Relaxed structures: I4/mmm Pr2O2Te(101) on Fd-3m Ge(111)

2 cells of Pr2O2Te(101) on 4 of Ge(111), with [010] along [10-1]; the film is strained by +1.9% and −1.9% in the plane and −0.5% along its normal. The learned potential PET-MAD placed the film on the substrate, for up to three pairs of terminations. DFT then relaxed up to 6 Å on each side of the interface, with the rest of the substrate held and the rest of the film rigid, and the same atoms of each slab alone.

The interface (56 Ge, 4 H, 20 O, 20 Pr and 10 Te atoms), relaxed in r2SCAN+rVV10:
110
Lattice="4.0008 0 0 0 13.8592 0 0 0 56" pbc="T T F"
H 2.011 1.156 6.637
H 0.011 4.621 6.637
H 2.011 8.085 6.637
H 0.011 11.55 6.637
Ge 2.009 1.157 8.178
Ge 0.009 4.622 8.178
Ge 2.009 8.086 8.178
Ge 0.009 11.551 8.178
Ge 0.008 2.312 8.958
Ge 2.008 5.776 8.958
Ge 0.008 9.241 8.958
Ge 2.008 12.706 8.958
Ge 0.007 2.311 11.403
Ge 2.008 5.775 11.403
Ge 0.007 9.24 11.403
Ge 2.008 12.705 11.403
Ge 0.007 0 12.225
Ge 2.007 3.465 12.225
Ge 0.007 6.93 12.225
Ge 2.007 10.395 12.225
Ge 0 0 14.674
Ge 2 3.465 14.674
Ge 0 6.93 14.674
Ge 2 10.394 14.674
Ge 2 1.155 15.49
Ge 0 4.62 15.49
Ge 2 8.085 15.49
Ge 0 11.549 15.49
Ge 2 1.155 17.94
Ge 0 4.62 17.94
Ge 2 8.085 17.94
Ge 0 11.549 17.94
Ge 0 2.31 18.757
Ge 2 5.775 18.757
Ge 0 9.239 18.757
Ge 2 12.704 18.757
Ge 0 2.31 21.207
Ge 2 5.775 21.207
Ge 0 9.239 21.207
Ge 2 12.704 21.207
Ge 0 0 22.024
Ge 2 3.465 22.024
Ge 0 6.93 22.024
Ge 2 10.394 22.024
Ge 2.025 3.421 24.487
Ge 0.011 6.918 24.499
Ge 1.993 10.355 24.491
Ge 0.002 13.844 24.495
Ge 2.004 1.12 25.336
Ge 0.033 4.6 25.275
Ge 2.012 8.051 25.346
Ge 3.988 11.528 25.283
Ge 1.969 1.181 27.811
Ge 3.998 4.484 27.761
Ge 2.064 8.144 27.837
Ge 0.059 11.447 27.761
Ge 2.014 5.771 28.332
Ge 2.044 12.693 28.394
Ge 3.955 2.208 28.795
Ge 0.079 9.186 28.81
Pr 0.934 4.034 31.216
Pr 2.84 10.964 31.211
O 2.931 5.139 31.349
O 0.837 12.055 31.381
Te 2.898 1.603 32.49
Te 0.879 8.52 32.507
O 0.912 4.767 33.379
O 2.865 11.694 33.38
Pr 2.914 5.944 33.596
Pr 0.863 12.874 33.594
Pr 0.898 3.051 35.002
Pr 2.885 9.986 35.002
O 2.901 4.266 35.325
O 0.881 11.194 35.327
Te 2.893 0.449 36.299
Te 0.892 7.378 36.299
O 0.893 3.592 37.27
O 2.893 10.522 37.27
Pr 2.892 4.793 37.617
Pr 0.891 11.723 37.617
Pr 0.892 1.789 38.853
Pr 2.893 8.719 38.853
O 2.892 2.987 39.205
O 0.892 9.917 39.205
Te 0.892 6.131 40.171
Te 2.893 13.061 40.171
O 0.893 2.345 41.141
O 2.893 9.275 41.141
Pr 2.892 3.546 41.489
Pr 0.891 10.476 41.489
Pr 0.892 0.542 42.725
Pr 2.893 7.472 42.725
O 2.892 1.74 43.077
O 0.892 8.67 43.077
Te 0.892 4.884 44.042
Te 2.893 11.813 44.042
O 0.894 1.089 45.04
O 2.894 8.019 45.04
Pr 2.892 2.317 45.336
Pr 0.891 9.246 45.336
Pr 2.895 6.284 46.724
Pr 0.895 13.214 46.724
O 2.895 0.565 46.99
O 0.895 7.495 46.99
Te 0.894 3.76 47.991
Te 2.894 10.69 47.991
O 0.895 0.264 48.979
O 2.895 7.194 48.979
Pr 2.894 1.317 49.095
Pr 0.894 8.247 49.095

The strained slab of I4/mmm Pr2O2Te(101) alone (20 O, 20 Pr and 10 Te atoms), relaxed in r2SCAN+rVV10:
50
Lattice="4.0008 0 0 0 13.8592 0 0 0 32" pbc="T T F"
Pr 0.926 3.889 7.14
Pr 2.926 10.818 7.14
O 2.927 4.977 7.176
O 0.926 11.906 7.176
Te 2.927 1.506 8.261
Te 0.926 8.436 8.261
O 0.926 4.684 9.21
O 2.927 11.614 9.21
Pr 2.927 5.871 9.429
Pr 0.926 12.8 9.429
Pr 0.926 2.942 10.846
Pr 2.927 9.872 10.846
O 2.927 4.171 11.137
O 0.926 11.101 11.137
Te 2.927 0.35 12.128
Te 0.926 7.28 12.128
O 0.927 3.494 13.098
O 2.927 10.424 13.098
Pr 2.926 4.695 13.446
Pr 0.925 11.625 13.446
Pr 0.927 1.691 14.682
Pr 2.927 8.62 14.682
O 2.926 2.889 15.034
O 0.926 9.819 15.034
Te 0.926 6.033 15.999
Te 2.927 12.963 15.999
O 0.927 2.247 16.97
O 2.927 9.177 16.97
Pr 2.926 3.448 17.317
Pr 0.925 10.377 17.317
Pr 0.927 0.444 18.554
Pr 2.927 7.373 18.554
O 2.926 1.642 18.905
O 0.926 8.571 18.905
Te 0.926 4.786 19.871
Te 2.927 11.715 19.871
O 0.928 0.991 20.869
O 2.928 7.92 20.869
Pr 2.926 2.219 21.165
Pr 0.925 9.148 21.165
Pr 2.929 6.186 22.553
Pr 0.929 13.116 22.553
O 2.929 0.467 22.819
O 0.929 7.397 22.819
Te 0.928 3.662 23.82
Te 2.928 10.592 23.82
O 0.929 0.166 24.807
O 2.93 7.096 24.807
Pr 2.928 1.219 24.923
Pr 0.928 8.149 24.923
